Relaxed surfaces of NaCO3N5H6 (C2/c)

Miller indices refer to the conventional cell with roughly a = 8.5 Å, b = 22.5 Å, c = 7.2 Å, beta = 115.1°. A slab's termination, or an adsorbate's site, needn't be the most stable one. Unless it was free, the lattice is the bulk crystal's, which may come from another functional.

A (001) slab (16 C, 96 H, 80 N, 16 Na and 48 O atoms), relaxed in r2SCAN with the first 102 atoms held:
256
Lattice="12.1225 0 0 -5.9455 15.9043 0 0 0 27.8353" pbc="T T F"
N 2.939 2.69 11.688
N -0.034 10.642 11.688
N 1.858 1.915 11.923
N -1.115 9.867 11.923
H 8.256 2.391 12.049
N 5.422 7.675 11.966
H 5.284 10.343 12.049
N 2.449 15.627 11.966
C 3.982 1.989 12.125
N 6.757 7.705 12.104
C 1.01 9.941 12.125
N 3.784 15.657 12.104
H 5.937 1.559 12.153
N 5.298 2.353 12.156
O 8.267 3.359 12.186
H 2.965 9.511 12.153
N 2.325 10.305 12.156
O 5.295 11.311 12.186
Na -1.588 4.249 12.291
Na -4.561 12.201 12.291
O 0.679 5.138 12.395
N 3.648 6.144 12.425
H 3.009 6.939 12.429
O -2.294 13.09 12.395
N 0.676 14.096 12.425
H 0.036 14.891 12.429
N 2.189 0.792 12.478
H 0.69 6.106 12.532
C 4.964 6.508 12.456
N -0.784 8.744 12.478
H -2.283 14.058 12.532
C 1.991 14.46 12.456
N 3.524 0.822 12.616
N 0.551 8.774 12.616
N 7.088 6.582 12.659
N 4.115 14.534 12.659
N 6.007 5.807 12.894
N 3.034 13.759 12.894
H 8.852 6.416 13.036
H -1.894 7.142 12.977
H 5.879 14.368 13.036
H -4.866 15.094 12.977
O 1.248 7.789 13.141
O -1.724 15.741 13.141
H 1.137 4.809 13.191
H 3.392 5.492 13.17
H -1.836 12.762 13.191
H 0.419 13.444 13.17
O -2.318 6.313 13.253
O -5.291 14.265 13.253
Na 6.704 3.624 13.918
Na 3.732 11.576 13.918
O -1.314 3.628 14.582
H 0.307 7.029 14.644
O -4.287 11.58 14.582
H -2.666 14.981 14.644
H 5.43 0.041 14.666
O 2.346 4.853 14.694
H 2.457 7.993 14.666
O -0.627 12.805 14.694
H 10.157 2.926 14.799
H 7.184 10.878 14.799
N 7.61 1.519 14.941
H -0.45 3.281 14.858
N 4.638 9.471 14.941
H -3.423 11.233 14.858
N 8.934 1.643 15.176
N 2.466 3.652 15.22
N 5.962 9.595 15.176
N -0.507 11.605 15.22
H 0.82 5.757 15.303
H -2.152 13.709 15.303
C 7.283 0.305 15.379
N 1.439 2.799 15.358
O 0.177 6.48 15.44
H 3.117 6.65 15.406
N 3.078 7.669 15.41
C 4.31 8.257 15.379
N -1.534 10.751 15.358
O -2.796 14.433 15.44
H 0.144 14.602 15.406
N 0.106 15.621 15.41
Na -2.118 5.665 15.545
Na -5.09 13.617 15.545
O 7.71 4.849 15.649
O 4.738 12.801 15.649
N 9.421 0.578 15.731
C 3.577 3.072 15.71
N 4.809 3.66 15.679
H 4.771 4.68 15.683
N 6.449 8.531 15.731
C 0.605 11.025 15.71
N 1.836 11.613 15.679
H 1.798 12.632 15.683
H 7.067 5.572 15.786
H 4.094 13.525 15.786
N 1.926 1.734 15.913
N 5.421 7.677 15.869
N -1.047 9.687 15.913
N 2.449 15.629 15.869
N 3.25 1.859 16.148
N 0.277 9.811 16.148
Na 4.943 8.551 7.715
H 1.083 3.858 7.937
O -0.09 0.942 8.043
O -3.257 8.864 8.087
H 11.429 0.197 8.231
H 3.6 5.087 8.214
H 8.332 8.056 8.203
H -1.792 12.21 8.157
H 0.787 0.61 8.293
N 5.804 6.488 8.316
H -2.341 8.598 8.27
O 0.517 10.194 8.344
O 3.478 2.098 8.439
H 0.697 13.543 8.391
N 7.136 6.628 8.521
H 8.694 1.093 8.605
H -0.962 10.979 8.642
N 2.979 14.742 8.611
O 8.938 2.027 8.664
H 2.012 2.882 8.696
N 3.596 0.856 8.836
O 1.319 3.589 8.829
C 5.481 5.296 8.808
N -0.461 8.121 8.848
N 0.588 8.96 8.759
H 1.274 12.002 8.788
N 4.31 14.766 8.806
H 4.238 3.693 8.886
N 4.247 4.723 8.899
O -1.697 11.6 8.895
N -3.374 15.897 8.899
N 1.32 13.005 8.979
C 2.588 13.524 8.972
H 5.928 1.802 9.116
H 8.183 2.468 9.083
N 7.626 5.585 9.109
N 2.948 8.852 9.136
C 4.725 0.218 9.22
N 5.948 0.791 9.194
Na 11.088 2.659 9.227
C 1.687 8.293 9.159
H 2.891 9.874 9.161
O 5.843 10.014 9.198
N 6.601 4.734 9.298
N 0.006 6.992 9.297
Na -3.921 10.696 9.278
H 5.191 10.741 9.346
N 4.746 13.637 9.268
N -2.881 14.773 9.322
N 3.669 12.843 9.387
N 1.34 7.057 9.5
N -1.546 14.866 9.531
H 9.515 5.111 9.628
H -1.133 5.593 9.691
H 6.563 13.129 9.709
H -4.041 13.503 9.735
O 3.734 11.602 9.845
H 6.605 0.487 9.916
O 6.722 3.566 9.875
O -1.717 4.832 9.901
H 3.509 8.546 9.938
O -4.68 12.776 9.936
H 5.722 9.478 10.008
Na 2.212 4.837 10.609
Na -0.681 12.83 10.681
H 5.553 2.984 11.395
H 7.824 3.662 11.37
O 4.733 8.661 11.424
H 2.579 10.963 11.418
H 4.819 11.64 11.399
O 7.675 0.711 11.499
O 11.246 2.16 11.471
O 8.294 10.1 11.496
H 10.797 1.329 11.71
H 0.078 2.036 11.666
H -2.867 10.01 11.687
H 7.876 9.263 11.761
H 11.256 0.088 16.147
H 8.322 8.089 16.053
H -2.269 8.438 16.128
H 0.656 0.47 16.185
O 9.188 7.732 16.311
O 2.55 14.412 16.341
H 5.428 3.332 16.42
H 7.56 4.286 16.434
O 5.553 6.481 16.409
H 2.445 11.303 16.439
O 6.193 15.66 16.389
H 4.609 12.285 16.468
Na 1.177 7.736 17.2
Na -1.774 15.656 17.179
H 6.859 6.526 17.819
O -1.778 5.162 17.921
H 4.619 5.819 17.911
O -4.851 13.091 17.911
H 1.534 13.834 17.915
O 6.741 3.626 17.99
O 3.687 11.616 17.96
H 9.893 4.326 18.14
H -0.827 5.005 18.12
H -3.9 12.918 18.107
H 6.8 12.29 18.194
N -1.12 13.465 18.253
N 7.502 2.645 18.447
N 1.994 5.58 18.359
N 0.933 4.762 18.539
H 7.279 5.22 18.478
Na -2.62 7.247 18.528
N 4.37 10.662 18.537
N -2.174 12.647 18.472
N 8.837 2.749 18.567
O 7.31 6.198 18.623
C -0.04 12.76 18.598
N 1.251 13.161 18.628
Na 6.425 15.16 18.636
H 4.985 4.402 18.689
C 3.055 4.849 18.682
N 4.38 5.227 18.716
N 5.702 10.703 18.725
H 1.923 12.407 18.716
H 4.074 13.433 18.737
N 5.831 0.984 18.852
C 7.129 1.421 18.859
N 2.601 9.11 18.941
N -1.795 11.495 18.932
O 2.655 0.064 18.962
N 9.245 1.609 19.03
H 5.138 1.719 19.006
N 1.304 3.587 18.958
O -0.378 8.054 18.974
C 3.905 9.5 19.029
H 1.909 9.872 18.989
N -0.455 11.542 19.011
N 2.645 3.621 19.05
N 8.223 0.756 19.221
H 2.748 1.027 19.173
H -0.272 9.037 19.155
O 4.356 14.254 19.167
H 3.565 14.81 19.206
N 6.027 9.598 19.313
O 3.387 2.625 19.441
O 0.284 10.548 19.445
H 5.701 0.196 19.471
N 4.937 8.821 19.521
H -2.818 9.883 19.518
H 11.003 1.354 19.607
H 0.288 1.979 19.56
H 2.378 8.382 19.605
H 7.869 9.317 19.614
O -3.316 9.069 19.713
O -0.183 1.171 19.815
H -0.204 7.627 19.818
H -3.108 15.512 19.788
Na 5.701 6.73 20.139

A (11-3) slab (20 C, 120 H, 100 N, 20 Na and 60 O atoms), relaxed in r2SCAN with the first 125 atoms held:
320
Lattice="12.1225 0 0 4.2631 22.0082 0 0 0 27.4799" pbc="T T F"
O 8.484 18.715 11.498
O 8.267 0.353 11.627
N 4.048 12.242 11.625
H 5.27 13.578 11.643
O 5.921 14.313 11.644
N 3.507 10.204 11.719
N 4.535 11.06 11.84
H 6.786 13.9 11.805
O 3.627 8.902 11.867
Na 10.534 1.172 11.99
N 8.675 13.292 12.14
O 9.582 15.451 12.113
H 6.424 10.452 12.175
O 7.288 10.039 12.336
H 7.939 10.774 12.336
N 9.702 14.148 12.26
O 0.679 1.991 12.353
N 9.161 12.111 12.355
O 4.725 5.638 12.482
N 10.486 12.161 12.616
C 10.813 13.449 12.557
N 3.648 2.943 12.679
N 5.422 4.542 12.693
N 12.045 14.02 12.701
H 7.543 17.544 12.709
H 0.69 2.875 12.77
C 4.964 3.282 12.816
N 6.757 4.529 12.833
H 7.867 6.208 12.83
O 8.292 7.081 12.812
H 3.009 3.701 12.917
H 1.137 1.442 13.016
N 6.007 2.483 13.027
N 7.088 3.292 13.031
H 9.244 6.919 12.988
Na 11.392 9.847 12.972
H 12.007 14.993 13.006
O 14.946 15.164 13.024
H 8.056 16.134 12.962
H 9.693 18.459 13.015
H 2.581 7.841 13.134
H 3.392 2.1 13.197
Na 5.118 15.975 13.165
H 8.852 3.022 13.343
N 11.008 6.649 13.299
N 12.089 7.458 13.304
H 4.837 8.499 13.315
H 12.666 13.49 13.316
O 7.413 16.785 13.307
H 10.352 16.957 13.325
Na 6.704 0.094 13.359
H 2.965 6.24 13.414
H 14.303 15.815 13.369
O 9.804 2.86 13.519
H 10.229 3.733 13.501
N 11.339 5.412 13.498
C 13.132 6.659 13.515
N 12.674 5.399 13.638
H 5.284 7.066 13.561
H 14.816 14.405 13.622
N 10.314 17.929 13.63
N 2.325 6.998 13.652
N 11.873 19.789 13.715
O 1.248 4.303 13.849
C 11.546 18.5 13.774
O 5.295 7.95 13.978
N 13.198 19.838 13.976
H 14.42 21.175 13.995
O 15.071 21.91 13.995
N 12.657 17.801 14.071
O 12.777 16.498 14.218
N 13.684 18.657 14.191
H 15.935 21.497 14.156
Na 7.562 8.769 14.341
O 2.346 1.039 14.464
H 15.573 18.049 14.526
N 5.702 20.889 14.491
N 6.729 21.745 14.612
O 9.829 9.588 14.704
O 4.315 17.636 14.687
H 4.967 18.371 14.688
N 6.189 19.708 14.706
O 13.875 13.235 14.833
C 7.84 21.046 14.908
N 12.798 10.54 15.03
N 2.449 12.138 15.044
N 7.513 19.757 14.968
H 12.429 3.132 15.06
H 9.84 10.472 15.121
N 9.072 21.617 15.053
C 14.114 10.878 15.167
N 3.784 12.126 15.185
H 4.894 13.805 15.181
O 5.319 14.678 15.163
H 0.82 1.723 15.313
H 12.158 11.298 15.268
H 6.271 14.516 15.339
Na 8.419 17.443 15.323
H 4.771 0.581 15.357
O 7.71 0.753 15.375
H 2.457 4.047 15.366
H 10.286 9.038 15.367
N 3.034 10.079 15.378
N 4.115 10.889 15.383
Na 10.005 1.563 15.517
H 12.542 9.696 15.548
H 11.731 15.438 15.485
H 7.067 1.403 15.72
O 12.299 2.373 15.658
H 3.117 2.545 15.676
Na 3.732 7.691 15.711
H 5.879 10.618 15.694
N 8.035 14.245 15.651
N 9.116 15.055 15.655
H 13.986 16.096 15.667
H 9.694 21.087 15.668
N 8.366 13.008 15.849
H 12.114 13.836 15.765
O 6.832 10.456 15.871
H 7.256 11.33 15.852
C 10.159 14.256 15.866
H 14.433 14.662 15.913
N 3.078 3.517 15.981
N 11.475 14.594 16.003
H 11.843 22.002 15.974
O 3.209 0.214 7.871
H 0.999 2.167 7.932
H 5.515 17.67 7.924
N 6.966 18.882 7.91
N 6.488 20.088 7.862
N 9.92 20.714 7.944
N 7.551 20.911 7.897
N 13.673 9.762 7.993
O 2.615 12.452 8.016
N 8.324 18.885 7.968
C 8.676 20.171 7.96
O 4.709 17.156 8.146
H 1.784 0.84 8.22
H 3.519 3.302 8.236
C 2.854 10.084 8.172
H 13.024 10.526 8.155
N 3.314 11.355 8.152
H 5.79 13.06 8.192
O 6.246 13.917 8.204
Na 9.257 16.628 8.228
H 9.94 21.704 8.156
N 3.905 9.273 8.326
N 4.651 11.332 8.287
H 7.198 13.722 8.267
H 12.773 14.74 8.33
N 4.99 10.085 8.395
H 3.583 15.38 8.376
O 13.028 21.955 8.393
O 1.013 1.416 8.532
H 4.143 1.757 8.48
H 13.372 8.909 8.457
N 10.164 14.4 8.496
H 10.626 20.202 8.461
H 8.048 0.569 8.614
Na 4.868 7.058 8.646
H 13.15 13.136 8.618
N 9.065 13.611 8.598
H 3.256 13.872 8.645
Na 10.921 0.624 8.738
H 6.844 10.011 8.737
H 4.202 17.764 8.692
N 4.123 2.729 8.808
C 11.196 13.608 8.772
N 5.679 4.597 8.904
H 8.212 10.744 8.913
N 9.388 12.397 8.92
N 12.525 13.918 8.861
H 12.763 21.161 8.891
C 5.351 3.308 8.986
O 7.773 9.887 9.004
N 10.728 12.375 9.041
O 3.355 14.762 9.082
N 6.991 4.655 9.225
O 11.425 11.314 9.344
N 6.443 2.616 9.352
H 8.335 5.969 9.374
O 6.559 1.318 9.532
N 7.466 3.479 9.494
O 8.964 6.693 9.529
H 9.841 6.291 9.598
Na 5.621 15.538 9.698
H 9.402 2.89 9.845
N 11.706 5.659 9.894
O 10.27 2.469 9.969
H 10.938 3.196 9.984
N 12.201 4.462 9.998
N 12.739 6.509 10.008
O 12.643 7.804 9.959
O 7.857 16.404 10.038
O 11.905 20.035 10.144
N 1.422 4.495 10.171
C 1.743 5.786 10.177
N 2.976 6.375 10.269
H 10.552 10.008 10.307
N 10.852 17.339 10.259
H 7.892 17.293 10.443
N 12.606 18.951 10.385
Na 2.22 2.175 10.539
H 11.035 8.575 10.536
C 12.158 17.683 10.472
H 10.205 18.091 10.497
H 2.899 7.353 10.554
N 13.932 18.951 10.591
O 15.521 21.396 10.615
H 5.482 0.256 10.743
O 5.815 7.612 10.662
Na 8.156 8.458 10.743
H 12.654 10.902 10.704
H 8.325 15.846 10.686
N 13.198 16.894 10.73
H 15.062 20.54 10.677
H 10.584 16.485 10.754
N 14.267 17.712 10.795
H 4.345 21.24 10.844
H 3.609 5.882 10.9
O 10.432 9.246 10.913
Na 13.99 14.481 10.88
H 7.798 0.903 10.969
H 5.165 8.255 11.012
H 13.309 9.377 10.979
H 10.145 20.666 11
H 3.911 17.458 11.137
N 7.137 21.867 11.136
N 6.068 21.047 11.197
C 8.202 21.076 11.233
H 12.503 21.48 11.203
H 5.718 6.856 11.265
N 13.282 10.347 11.297
O 4.87 17.293 11.266
H 5.304 18.163 11.27
N 6.424 19.808 11.33
N 9.521 21.423 11.282
C 2.393 10.906 11.429
N 2.724 12.195 11.376
N 7.765 19.807 11.357
N 9.702 12.995 15.994
N 4.63 5.381 16.148
C 4.308 4.088 16.151
O 10.402 11.91 16.232
O 14.449 15.549 16.328
N 5.42 3.385 16.439
N 5.949 5.428 16.428
H 7.214 6.719 16.38
O 7.867 7.451 16.424
H 8.744 7.042 16.501
O 5.54 2.083 16.565
N 6.441 4.24 16.606
Na 4.561 16.378 16.62
H 8.363 3.657 16.846
N 10.639 6.44 16.898
O 11.523 8.604 16.861
N 11.651 7.314 17.031
O 9.224 3.258 17.061
H 9.889 3.986 17.058
N 11.13 5.268 17.161
O 6.895 17.135 17.2
O 10.93 20.756 17.19
O 10.198 0.044 17.406
C 12.759 6.633 17.38
N 11.597 19.648 17.431
H 14.009 21.186 17.383
N 12.445 5.341 17.467
N 1.858 7.225 17.54
H 9.551 10.766 17.496
N 9.786 18.104 17.469
C 11.107 18.407 17.607
N 12.933 19.602 17.565
H 15.406 21.861 17.56
Na 1.1 2.988 17.673
Na 7.172 9.224 17.694
H 5.966 14.154 17.679
H 6.895 17.997 17.675
H 9.132 18.842 17.743
H 4.525 0.98 17.811
H 1.842 8.21 17.83
O 4.905 8.475 17.828
H 10.039 9.362 17.768
H 11.75 11.723 17.798
N 12.133 17.589 17.847
N 13.237 18.367 17.811
H 6.656 16.468 17.859
H 9.524 17.217 17.873
H 6.643 1.592 18.04
O 9.319 9.972 18.011
Na 12.978 15.235 18.038
H 2.471 6.678 18.126
H 4.152 9.077 18.139
H 12.429 10.227 18.141
H 15.093 18.114 18.125
H 9.124 21.354 18.116
N 1.885 0.659 18.17
O 5.511 14.79 18.239
O 3.92 17.924 18.22
C 7.186 21.841 18.23
N 4.236 0.127 18.28
H 7.069 0.156 18.294
H 4.352 18.784 18.329
N 6.718 20.571 18.342
N 5.05 21.87 18.27
H 4.892 7.737 18.444
N 12.432 11.217 18.354
C 13.672 11.766 18.418
N 14.014 13.054 18.435
O 7.431 19.491 18.423
N 5.381 20.612 18.381
H 4.7 14.306 18.508
O 7.205 1.063 18.634
O 2.754 9.72 18.606
N 2.672 11.031 18.562
N 3.244 13.066 18.591
Na 9.336 1.719 18.714
N 3.723 11.864 18.675
H 11.947 1.104 19.145
O 11.575 1.986 19.394
H 11.89 2.145 20.288
